Relaxed point defects in Ge2S2Se (P21/c)

Each is one defect in a periodic cell, named by the atoms that it adds and removes. Nearby atoms may have rearranged, and its site needn't be the most stable one. Unless it was free, the lattice is the bulk crystal's, which may come from another functional.

One Ge vacancy (Ge23S24Se12), relaxed in r2SCAN:
59
Lattice="0 11.1717 0 -9.5192 0 6.4573 -6.1321 0 19.4487" pbc="T T T"
S -0.749 3.781 0.811
Ge -1.495 5.946 1.387
Ge -3.463 3.188 3.451
Se -2.875 5.484 3.662
S -1.698 2.051 4.061
S -5.31 2.807 4.643
Ge -2.393 11.05 4.622
S -5.399 8.846 4.942
Ge -7.109 8.562 6.307
Ge -4.449 2.595 6.693
Se -3.819 0.307 6.863
Se -8.117 10.661 7.057
S -2.702 3.782 7.279
S -6.308 2.929 7.872
Ge -3.454 5.938 7.928
S -6.123 7.997 8.225
S -9.405 9.627 8.562
Se -8.867 5.86 9.247
Ge -7.998 8.055 9.416
Ge -5.46 3.107 9.933
Se -4.799 5.378 10.164
S -3.743 1.865 10.487
S -7.314 2.871 11.145
Ge -4.512 10.866 11.115
Ge -10.248 5.404 11.488
S -7.297 8.397 11.499
S -10.93 7.644 11.969
Se -9.757 11.08 12.463
Ge -9.189 8.78 12.649
Ge -6.456 2.581 13.191
Se -5.919 0.273 13.324
S -4.687 3.726 13.806
S -8.3 2.878 14.404
Ge -5.422 5.901 14.454
Ge -11.193 0.402 14.706
S -8.359 8.501 14.714
S -11.941 9.392 15.319
Se -10.791 5.884 15.695
Ge -10.215 8.178 15.911
Ge -7.505 3.037 16.493
Se -6.821 5.318 16.649
S -5.906 1.663 17.118
S -9.428 2.948 17.591
Ge -12.143 5.313 17.953
S -9.384 8.358 17.985
Ge -6.754 10.797 18.078
S -12.949 7.461 18.582
Se -11.894 10.989 18.937
Ge -11.247 8.718 19.164
Ge -8.637 2.573 19.657
Se -8.28 0.291 19.888
S -10.472 3.017 20.854
Ge -13.324 0.294 21.185
S -10.439 8.511 21.241
S -14.095 9.283 21.701
Se -12.783 5.868 22.307
Ge -12.332 8.2 22.386
Ge -14.219 5.215 24.484
S -14.956 7.4 25.067
